Relaxed structures: P-62m TaN(10-11) on Im-3m W(110)

3 cells of TaN(10-11) on 12 of W(110), with [1-10-1] along [2-21]; the film is strained by +2.2% and −0.7% in the plane and −0.2% along its normal. The learned potential PET-MAD placed the film on the substrate, for up to three pairs of terminations. DFT then relaxed up to 6 Å on each side of the interface, with the rest of the substrate held and the rest of the film rigid, and the same atoms of each slab alone.

The strained slab of P-62m TaN(10-11) alone (45 N and 45 Ta atoms), relaxed in r2SCAN+rVV10:
90
Lattice="-5.4713 7.7376 0 -5.4713 -7.7376 0 0 0 25.6" pbc="T T F"
N -7.362 -0.134 7.103
N -1.891 2.445 7.103
N -7.362 5.025 7.103
Ta -3.539 -3.656 7.655
Ta -9.011 -1.077 7.655
Ta -3.539 1.502 7.655
N -5.682 -3.094 7.92
N -5.683 2.064 7.92
N -5.683 7.223 7.92
Ta -5.853 -6.251 7.976
Ta -5.853 -1.092 7.976
Ta -5.853 4.066 7.976
Ta -7.74 -3.649 8.309
Ta -2.269 -1.07 8.309
Ta -7.74 1.509 8.309
N -4.261 -5.278 8.892
N -4.261 -0.12 8.891
N -4.261 5.039 8.891
N -3.381 -2.68 9.436
N -8.852 -0.101 9.436
N -3.381 2.478 9.436
Ta -5.254 -3.683 9.953
Ta -5.254 1.475 9.953
Ta -5.254 6.634 9.953
N -7.346 -3.141 10.37
Ta -7.336 -1.11 10.377
N -1.874 -0.562 10.37
Ta -1.865 1.469 10.377
N -7.346 2.017 10.37
Ta -7.336 4.048 10.377
Ta -3.955 -1.106 10.761
Ta -9.426 1.473 10.761
Ta -3.955 4.053 10.761
N -5.824 -5.262 11.321
N -5.824 -0.103 11.321
N -5.824 5.055 11.321
N -4.981 -2.682 11.854
N -10.452 -0.103 11.854
N -4.981 2.477 11.854
Ta -6.857 -3.689 12.388
Ta -1.386 -1.11 12.388
Ta -6.857 1.469 12.388
Ta -3.466 -3.674 12.801
Ta -8.937 -1.095 12.801
N -3.493 -0.537 12.796
Ta -3.466 1.485 12.801
N -8.965 2.042 12.796
N -3.493 4.621 12.796
Ta -5.564 -6.268 13.202
Ta -5.564 -1.109 13.202
Ta -5.564 4.049 13.202
N -1.964 -2.685 13.751
N -7.435 -0.106 13.751
N -1.964 2.473 13.751
N -6.592 -2.69 14.28
N -1.121 -0.111 14.28
N -6.592 2.468 14.28
Ta -2.984 -1.103 14.839
Ta -8.455 1.476 14.839
Ta -2.984 4.056 14.839
N -5.075 -5.713 15.231
Ta -5.104 -3.686 15.248
N -5.075 -0.554 15.231
Ta -5.104 1.472 15.248
N -5.075 4.604 15.231
Ta -5.103 6.63 15.248
Ta -7.158 -1.111 15.641
Ta -1.687 1.468 15.641
Ta -7.158 4.048 15.641
N -3.555 -2.694 16.161
N -9.026 -0.115 16.161
N -3.555 2.464 16.161
N -8.154 -2.729 16.753
N -2.683 -0.15 16.753
N -8.154 2.43 16.753
Ta -4.709 -6.242 17.264
Ta -4.708 -1.083 17.264
Ta -4.708 4.075 17.264
Ta -6.534 -3.679 17.648
Ta -1.062 -1.1 17.648
Ta -6.534 1.479 17.648
N -6.758 -5.665 17.735
N -6.758 -0.507 17.735
N -6.758 4.651 17.735
Ta -3.388 -3.659 17.926
Ta -8.859 -1.08 17.926
Ta -3.388 1.499 17.926
N -5.024 -2.716 18.529
N -10.496 -0.137 18.529
N -5.024 2.442 18.529
